Relaxed structures from a DFT study of the reaction Si-H* + InMe3 → Si-InMe2* + CH4 (ligand exchange on a hydrogen-ended surface) on Si(100)-(2×1), with one H on each dimer atom

They can include metastable forms and reference structures, such as a clean host or a free molecule. Learned potentials proposed many of the starting structures, and made any amorphous part.

A slab (C3H33InSi56), relaxed in r2SCAN+rVV10 with the first 32 atoms held:
93
Lattice="10.8715 0 0 0 10.8715 0 0 0 27.5" pbc="T T F"
H 0.806 0.806 6.005
H 6.239 0.804 6
H 1.912 1.912 6.005
H 7.35 1.914 6
H 3.524 3.524 6.005
H 8.957 3.522 6
H 4.63 4.63 6.005
H 10.068 4.632 6
H 0.804 6.239 6
H 6.242 6.242 6.005
H 7.348 7.348 6.005
H 1.914 7.35 6
H 3.522 8.957 6
H 8.959 8.959 6.005
H 4.632 10.068 6
H 10.066 10.066 6.005
Si 0 0 6.928
Si 5.436 0 6.928
Si 2.718 2.718 6.928
Si 8.154 2.718 6.928
Si 0 5.436 6.928
Si 5.436 5.436 6.928
Si 2.718 8.154 6.928
Si 8.154 8.154 6.928
Si 4.077 1.359 8.287
Si 9.513 1.359 8.287
Si 1.359 4.077 8.287
Si 6.795 4.077 8.287
Si 4.077 6.795 8.287
Si 9.513 6.795 8.287
Si 1.359 9.513 8.287
Si 6.795 9.513 8.287
Si 8.129 0.025 9.643
Si 5.459 2.695 9.644
Si 10.848 2.74 9.642
Si 8.177 5.412 9.643
Si 2.696 5.457 9.644
Si 0.023 8.131 9.644
Si 5.413 8.177 9.642
Si 2.742 10.848 9.643
Si 1.361 1.36 10.916
Si 4.078 4.076 10.921
Si 6.793 6.793 10.916
Si 9.511 9.514 10.915
Si 6.794 1.36 11.086
Si 9.511 4.074 11.082
Si 1.36 6.793 11.082
Si 4.08 9.515 11.082
Si 0 0.001 12.229
Si 2.72 2.715 12.237
Si 5.439 5.435 12.236
Si 8.153 8.153 12.229
Si 5.432 0.005 12.489
Si 8.148 2.722 12.488
Si 0 5.43 12.479
Si 2.723 8.153 12.479
Si 9.596 1.295 13.723
Si 3.998 1.436 13.739
Si 1.434 3.999 13.723
Si 6.717 4.156 13.737
Si 4.155 6.72 13.724
Si 9.434 6.862 13.714
Si 6.859 9.429 13.723
Si 1.291 9.591 13.713
Si 2.205 0.502 14.949
Si 0.512 2.211 14.949
Si 3.219 4.935 14.941
Si 7.652 5.946 14.95
Si 5.944 7.641 14.95
Si 10.386 8.638 14.925
Si 8.69 10.335 14.887
Si 4.921 3.234 14.951
H 2.558 0.112 16.343
H 0.139 2.587 16.343
H 5.287 2.873 16.349
H 2.838 5.314 16.334
H 8.042 5.589 16.343
H 5.567 8.017 16.343
H 10.74 8.285 16.332
H 8.363 10.662 16.319
H 5.313 0.015 16.42
H 8.081 2.831 16.444
C 5.367 0.115 17.508
C 8.038 2.743 17.534
H 4.63 0.863 17.805
H 9.026 2.967 17.937
H 7.332 3.493 17.894
H 5.096 10.029 17.954
In 7.371 0.743 18.081
H 9.654 10.494 19.13
H 8.339 9.306 19.232
C 8.597 10.358 19.36
H 8.443 10.622 20.408

A slab (C3H33InSi56), relaxed in r2SCAN+rVV10 with the first 32 atoms held:
93
Lattice="10.8715 0 0 0 10.8715 0 0 0 27.5" pbc="T T F"
H 0.806 0.806 6.005
H 6.239 0.804 6
H 1.912 1.912 6.005
H 7.35 1.914 6
H 3.524 3.524 6.005
H 8.957 3.522 6
H 4.63 4.63 6.005
H 10.068 4.632 6
H 0.804 6.239 6
H 6.242 6.242 6.005
H 7.348 7.348 6.005
H 1.914 7.35 6
H 3.522 8.957 6
H 8.959 8.959 6.005
H 4.632 10.068 6
H 10.066 10.066 6.005
Si 0 0 6.928
Si 5.436 0 6.928
Si 2.718 2.718 6.928
Si 8.154 2.718 6.928
Si 0 5.436 6.928
Si 5.436 5.436 6.928
Si 2.718 8.154 6.928
Si 8.154 8.154 6.928
Si 4.077 1.359 8.287
Si 9.513 1.359 8.287
Si 1.359 4.077 8.287
Si 6.795 4.077 8.287
Si 4.077 6.795 8.287
Si 9.513 6.795 8.287
Si 1.359 9.513 8.287
Si 6.795 9.513 8.287
Si 8.131 0.025 9.643
Si 5.459 2.696 9.643
Si 10.847 2.741 9.644
Si 8.177 5.41 9.642
Si 2.695 5.459 9.644
Si 0.024 8.131 9.643
Si 5.412 8.176 9.643
Si 2.739 10.849 9.643
Si 1.357 1.359 10.918
Si 4.079 4.078 10.919
Si 6.792 6.788 10.914
Si 9.514 9.515 10.917
Si 6.797 1.364 11.084
Si 9.511 4.076 11.086
Si 1.358 6.794 11.085
Si 4.073 9.512 11.081
Si 0 0.001 12.239
Si 2.718 2.718 12.23
Si 5.438 5.432 12.24
Si 8.156 8.146 12.22
Si 5.431 0.006 12.474
Si 8.151 2.724 12.494
Si -0.001 5.433 12.486
Si 2.717 8.152 12.485
Si 9.596 1.295 13.734
Si 4.001 1.438 13.722
Si 1.437 3.998 13.724
Si 6.718 4.157 13.744
Si 4.152 6.718 13.726
Si 9.431 6.868 13.721
Si 6.858 9.426 13.697
Si 1.286 9.589 13.729
Si 2.221 0.504 14.948
Si 3.224 4.929 14.945
Si 5.939 7.654 14.943
Si 10.371 8.649 14.942
Si 8.664 10.342 14.889
Si 0.522 2.21 14.955
Si 4.924 3.222 14.952
Si 7.643 5.956 14.955
H 2.609 0.124 16.338
H 0.158 2.592 16.348
H 5.283 2.831 16.346
H 2.839 5.308 16.337
H 5.562 8.053 16.331
H 10.725 8.284 16.343
H 8.203 10.679 16.281
H 8.252 2.836 16.419
H 8.023 5.603 16.352
C 8.286 2.859 17.513
H 0.265 0.181 17.662
H 9.119 3.497 17.805
H 7.356 3.305 17.868
In 8.52 0.829 18.268
H 5.884 0.026 18.382
C 10.506 10.855 18.53
H 10.456 9.778 18.69
H 6.916 9.541 18.883
C 6.765 10.618 18.961
H 0.121 0.435 19.398
H 6.569 10.857 20.009

A slab (C3H33InSi56), relaxed in r2SCAN+rVV10 with the first 32 atoms held:
93
Lattice="10.8715 0 0 0 10.8715 0 0 0 27.5" pbc="T T F"
H 0.806 0.806 6.006
H 6.239 0.804 6
H 1.912 1.912 6.006
H 7.35 1.914 6
H 3.524 3.524 6.006
H 8.957 3.522 6
H 4.63 4.63 6.006
H 10.068 4.632 6
H 0.804 6.239 6
H 6.242 6.242 6.006
H 7.348 7.348 6.006
H 1.914 7.35 6
H 3.522 8.957 6
H 8.959 8.959 6.006
H 4.632 10.068 6
H 10.066 10.066 6.006
Si 0 0 6.928
Si 5.436 0 6.928
Si 2.718 2.718 6.928
Si 8.154 2.718 6.928
Si 0 5.436 6.928
Si 5.436 5.436 6.928
Si 2.718 8.154 6.928
Si 8.154 8.154 6.928
Si 4.077 1.359 8.287
Si 9.513 1.359 8.287
Si 1.359 4.077 8.287
Si 6.795 4.077 8.287
Si 4.077 6.795 8.287
Si 9.513 6.795 8.287
Si 1.359 9.513 8.287
Si 6.795 9.513 8.287
Si 8.129 0.023 9.644
Si 5.458 2.694 9.644
Si 10.849 2.742 9.643
Si 8.177 5.415 9.643
Si 2.694 5.458 9.644
Si 0.023 8.13 9.644
Si 5.413 8.179 9.644
Si 2.744 10.848 9.643
Si 1.365 1.362 10.914
Si 4.075 4.074 10.917
Si 6.796 6.798 10.919
Si 9.509 9.51 10.917
Si 6.79 1.355 11.085
Si 9.514 4.08 11.081
Si 1.36 6.796 11.085
Si 4.079 9.514 11.086
Si 2.721 2.715 12.24
Si 5.434 5.436 12.227
Si 8.153 8.154 12.243
Si 0.006 10.87 12.219
Si 5.431 0.001 12.497
Si 8.148 2.721 12.473
Si 0.001 5.437 12.486
Si 2.721 8.154 12.484
Si 9.597 1.295 13.697
Si 3.996 1.435 13.745
Si 1.436 4.002 13.726
Si 6.715 4.152 13.716
Si 4.157 6.716 13.722
Si 9.436 6.866 13.732
Si 6.859 9.428 13.74
Si 1.286 9.595 13.717
Si 0.498 2.215 14.941
Si 4.932 3.231 14.949
Si 3.226 4.931 14.944
Si 7.649 5.927 14.947
Si 10.38 8.656 14.941
Si 8.685 10.361 14.894
Si 2.195 0.511 14.953
Si 5.945 7.626 14.957
H 0.1 2.589 16.33
H 5.327 2.876 16.342
H 2.849 5.314 16.337
H 8.025 5.528 16.334
H 10.754 8.307 16.342
H 5.333 10.772 16.325
H 8.36 10.816 16.293
H 2.539 0.129 16.351
H 5.556 7.983 16.35
H 8.354 7.952 17.408
C 5.272 10.73 17.417
H 4.572 9.935 17.677
H 4.877 0.811 17.769
In 7.254 10.329 18.228
C 7.947 8.271 18.37
H 8.147 2.034 18.625
H 7.124 7.599 18.617
H 9.474 0.909 18.98
C 8.404 1.084 19.095
H 8.733 8.164 19.117
H 8.187 1.163 20.162

A slab (C2H29InSi56), relaxed in r2SCAN+rVV10 with the first 32 atoms held:
88
Lattice="10.8715 0 0 0 10.8715 0 0 0 27.5" pbc="T T F"
H 0.806 0.806 6.005
H 6.239 0.804 6
H 1.912 1.912 6.005
H 7.35 1.914 6
H 3.524 3.524 6.005
H 8.957 3.522 6
H 4.63 4.63 6.005
H 10.068 4.632 6
H 0.804 6.239 6
H 6.242 6.242 6.005
H 7.348 7.348 6.005
H 1.914 7.35 6
H 3.522 8.957 6
H 8.959 8.959 6.005
H 4.632 10.068 6
H 10.066 10.066 6.005
Si 0 0 6.928
Si 5.436 0 6.928
Si 2.718 2.718 6.928
Si 8.154 2.718 6.928
Si 0 5.436 6.928
Si 5.436 5.436 6.928
Si 2.718 8.154 6.928
Si 8.154 8.154 6.928
Si 4.077 1.359 8.287
Si 9.513 1.359 8.287
Si 1.359 4.077 8.287
Si 6.795 4.077 8.287
Si 4.077 6.795 8.287
Si 9.513 6.795 8.287
Si 1.359 9.513 8.287
Si 6.795 9.513 8.287
Si 8.129 0.024 9.642
Si 5.458 2.695 9.642
Si 10.849 2.743 9.646
Si 8.178 5.411 9.642
Si 2.693 5.46 9.645
Si 0.023 8.131 9.641
Si 5.411 8.176 9.646
Si 2.743 10.847 9.642
Si 1.363 1.358 10.915
Si 4.077 4.077 10.917
Si 6.795 6.79 10.915
Si 9.512 9.513 10.912
Si 6.793 1.361 11.082
Si 9.515 4.083 11.089
Si 1.356 6.797 11.085
Si 4.07 9.51 11.089
Si 0 0.002 12.224
Si 2.718 2.72 12.233
Si 5.434 5.435 12.233
Si 8.152 8.154 12.223
Si 8.157 2.717 12.481
Si 10.87 5.449 12.495
Si 2.705 8.155 12.495
Si 5.437 10.868 12.481
Si 9.58 1.266 13.71
Si 3.998 1.428 13.723
Si 1.436 4.002 13.727
Si 6.725 4.155 13.725
Si 4.152 6.718 13.727
Si 9.43 6.894 13.735
Si 6.888 9.445 13.709
Si 1.26 9.595 13.735
Si 2.199 0.513 14.941
Si 0.493 2.211 14.93
Si 4.936 3.217 14.936
Si 3.23 4.924 14.95
Si 7.639 5.955 14.941
Si 5.942 7.661 14.929
Si 10.324 8.701 14.97
Si 8.61 10.416 15
H 2.565 0.142 16.34
H 0.13 2.584 16.329
H 5.329 2.822 16.33
H 2.859 5.294 16.348
H 8.011 5.591 16.341
H 5.568 8.025 16.328
H 10.726 8.298 16.351
H 8.512 3.197 16.955
H 4.956 10.509 17.011
In 7.482 0.671 17.063
C 8.304 2.535 17.796
C 5.645 10.695 17.836
H 9.242 2.353 18.322
H 5.846 9.741 18.326
H 5.18 0.507 18.545
H 7.598 3.021 18.47

A slab (C2H29InSi56), relaxed in r2SCAN+rVV10 with the first 32 atoms held:
88
Lattice="10.8715 0 0 0 10.8715 0 0 0 27.5" pbc="T T F"
H 0.806 0.806 6.005
H 6.239 0.804 6
H 1.912 1.912 6.005
H 7.35 1.914 6
H 3.524 3.524 6.005
H 8.957 3.522 6
H 4.63 4.63 6.005
H 10.068 4.632 6
H 0.804 6.239 6
H 6.242 6.242 6.005
H 7.348 7.348 6.005
H 1.914 7.35 6
H 3.522 8.957 6
H 8.959 8.959 6.005
H 4.632 10.068 6
H 10.066 10.066 6.005
Si 0 0 6.928
Si 5.436 0 6.928
Si 2.718 2.718 6.928
Si 8.154 2.718 6.928
Si 0 5.436 6.928
Si 5.436 5.436 6.928
Si 2.718 8.154 6.928
Si 8.154 8.154 6.928
Si 4.077 1.359 8.287
Si 9.513 1.359 8.287
Si 1.359 4.077 8.287
Si 6.795 4.077 8.287
Si 4.077 6.795 8.287
Si 9.513 6.795 8.287
Si 1.359 9.513 8.287
Si 6.795 9.513 8.287
Si 8.129 0.025 9.642
Si 5.458 2.695 9.642
Si 10.849 2.743 9.646
Si 8.178 5.41 9.642
Si 2.694 5.46 9.645
Si 0.023 8.131 9.641
Si 5.411 8.176 9.646
Si 2.743 10.847 9.642
Si 1.364 1.359 10.915
Si 4.077 4.076 10.917
Si 6.795 6.789 10.914
Si 9.513 9.513 10.912
Si 6.792 1.361 11.082
Si 9.515 4.083 11.089
Si 1.357 6.797 11.085
Si 4.07 9.51 11.089
Si 0 0.002 12.223
Si 2.719 2.719 12.234
Si 5.434 5.435 12.234
Si 8.152 8.154 12.222
Si 8.157 2.717 12.481
Si -0.001 5.449 12.495
Si 2.705 8.155 12.495
Si 5.436 10.868 12.481
Si 9.581 1.265 13.71
Si 3.999 1.428 13.725
Si 1.436 4.002 13.727
Si 6.725 4.154 13.725
Si 4.152 6.718 13.727
Si 9.431 6.894 13.734
Si 6.888 9.444 13.708
Si 1.26 9.595 13.735
Si 2.199 0.513 14.942
Si 0.494 2.21 14.93
Si 4.934 3.221 14.935
Si 7.641 5.954 14.94
Si 5.945 7.659 14.929
Si 3.228 4.926 14.951
Si 10.324 8.701 14.97
Si 8.609 10.415 14.999
H 2.564 0.142 16.342
H 0.132 2.584 16.329
H 5.327 2.828 16.329
H 2.857 5.297 16.349
H 8.013 5.591 16.34
H 5.574 8.02 16.33
H 10.727 8.297 16.35
H 8.541 3.194 16.912
H 4.982 10.392 16.93
In 7.451 0.696 17.031
C 8.274 2.562 17.759
C 5.58 10.759 17.764
H 5.025 0.662 18.294
H 9.18 2.378 18.339
H 7.543 3.081 18.379
H 5.771 9.924 18.44

A slab (C2H29InSi56), relaxed in r2SCAN+rVV10 with the first 32 atoms held:
88
Lattice="10.8715 0 0 0 10.8715 0 0 0 27.5" pbc="T T F"
H 0.806 0.806 6.005
H 6.239 0.804 6
H 1.912 1.912 6.005
H 7.35 1.914 6
H 3.524 3.524 6.005
H 8.957 3.522 6
H 4.63 4.63 6.005
H 10.068 4.632 6
H 0.804 6.239 6
H 6.242 6.242 6.005
H 7.348 7.348 6.005
H 1.914 7.35 6
H 3.522 8.957 6
H 8.959 8.959 6.005
H 4.632 10.068 6
H 10.066 10.066 6.005
Si 0 0 6.928
Si 5.436 0 6.928
Si 2.718 2.718 6.928
Si 8.154 2.718 6.928
Si 0 5.436 6.928
Si 5.436 5.436 6.928
Si 2.718 8.154 6.928
Si 8.154 8.154 6.928
Si 4.077 1.359 8.287
Si 9.513 1.359 8.287
Si 1.359 4.077 8.287
Si 6.795 4.077 8.287
Si 4.077 6.795 8.287
Si 9.513 6.795 8.287
Si 1.359 9.513 8.287
Si 6.795 9.513 8.287
Si 8.129 0.024 9.643
Si 5.458 2.695 9.642
Si 10.85 2.742 9.646
Si 8.178 5.41 9.642
Si 2.694 5.46 9.645
Si 0.023 8.131 9.642
Si 5.411 8.176 9.645
Si 2.743 10.847 9.643
Si 1.364 1.359 10.916
Si 4.077 4.076 10.917
Si 6.795 6.791 10.914
Si 9.512 9.512 10.913
Si 6.791 1.359 11.083
Si 9.515 4.081 11.087
Si 1.358 6.798 11.085
Si 4.073 9.511 11.088
Si -0.001 0.001 12.225
Si 2.721 2.718 12.236
Si 5.433 5.437 12.231
Si 8.151 8.152 12.225
Si 8.155 2.716 12.48
Si 0 5.447 12.492
Si 2.709 8.156 12.494
Si 5.436 10.868 12.486
Si 9.58 1.268 13.712
Si 3.999 1.43 13.732
Si 1.437 4.003 13.724
Si 6.722 4.154 13.719
Si 4.153 6.719 13.728
Si 9.432 6.889 13.733
Si 6.888 9.442 13.713
Si 1.265 9.597 13.733
Si 2.195 0.517 14.945
Si 0.491 2.217 14.93
Si 4.935 3.224 14.939
Si 3.228 4.928 14.949
Si 7.643 5.947 14.94
Si 5.947 7.656 14.933
Si 10.334 8.695 14.962
Si 8.619 10.404 14.994
H 2.554 0.142 16.346
H 0.118 2.6 16.324
H 5.333 2.845 16.334
H 2.855 5.299 16.347
H 8.016 5.568 16.337
H 5.574 8.021 16.333
H 10.735 8.294 16.345
H 5.003 10.672 16.77
In 7.612 0.542 17.169
C 5.589 10.828 17.677
H 8.612 2.983 17.809
H 5.605 9.889 18.234
H 5.113 0.725 18.286
C 8.685 2.024 18.326
H 9.739 1.768 18.42
H 8.24 2.127 19.316

A slab (C2H29InSi56), relaxed in r2SCAN+rVV10 with the first 32 atoms held:
88
Lattice="10.8715 0 0 0 10.8715 0 0 0 27.5" pbc="T T F"
H 0.806 0.806 6.006
H 6.239 0.804 6
H 1.912 1.912 6.006
H 7.35 1.914 6
H 3.524 3.524 6.006
H 8.957 3.522 6
H 4.63 4.63 6.006
H 10.068 4.632 6
H 0.804 6.239 6
H 6.242 6.242 6.006
H 7.348 7.348 6.006
H 1.914 7.35 6
H 3.522 8.957 6
H 8.959 8.959 6.006
H 4.632 10.068 6
H 10.066 10.066 6.006
Si 0 0 6.928
Si 5.436 0 6.928
Si 2.718 2.718 6.928
Si 8.154 2.718 6.928
Si 0 5.436 6.928
Si 5.436 5.436 6.928
Si 2.718 8.154 6.928
Si 8.154 8.154 6.928
Si 4.077 1.359 8.287
Si 9.513 1.359 8.287
Si 1.359 4.077 8.287
Si 6.795 4.077 8.287
Si 4.077 6.795 8.287
Si 9.513 6.795 8.287
Si 1.359 9.513 8.287
Si 6.795 9.513 8.287
Si 8.129 0.025 9.643
Si 5.459 2.695 9.642
Si 10.85 2.743 9.646
Si 8.179 5.411 9.642
Si 2.694 5.46 9.645
Si 0.023 8.131 9.642
Si 5.411 8.176 9.646
Si 2.744 10.847 9.642
Si 1.364 1.359 10.915
Si 4.078 4.076 10.916
Si 6.795 6.79 10.915
Si 9.513 9.513 10.913
Si 6.793 1.361 11.082
Si 9.516 4.083 11.089
Si 1.357 6.797 11.085
Si 4.071 9.51 11.089
Si 0 0.002 12.223
Si 2.72 2.719 12.234
Si 5.435 5.434 12.233
Si 8.153 8.154 12.223
Si 8.157 2.717 12.481
Si 0 5.448 12.494
Si 2.706 8.155 12.494
Si 5.437 10.868 12.481
Si 9.582 1.267 13.709
Si 4 1.429 13.725
Si 1.437 4.002 13.725
Si 6.725 4.154 13.724
Si 4.152 6.717 13.725
Si 9.431 6.892 13.734
Si 6.887 9.444 13.71
Si 1.262 9.595 13.734
Si 2.2 0.514 14.94
Si 0.495 2.212 14.929
Si 4.935 3.219 14.938
Si 3.229 4.925 14.95
Si 7.641 5.953 14.94
Si 5.943 7.659 14.929
Si 10.326 8.7 14.967
Si 8.612 10.414 14.996
H 2.566 0.141 16.34
H 0.13 2.589 16.326
H 5.33 2.827 16.331
H 2.857 5.297 16.347
H 8.014 5.586 16.34
H 5.566 8.023 16.326
H 10.729 8.296 16.348
H 4.96 10.574 17.049
In 7.523 0.634 17.095
H 8.48 3.188 17.088
C 8.377 2.457 17.892
C 5.679 10.67 17.864
H 9.37 2.266 18.301
H 5.853 9.676 18.277
H 5.263 0.446 18.636
H 7.735 2.868 18.67
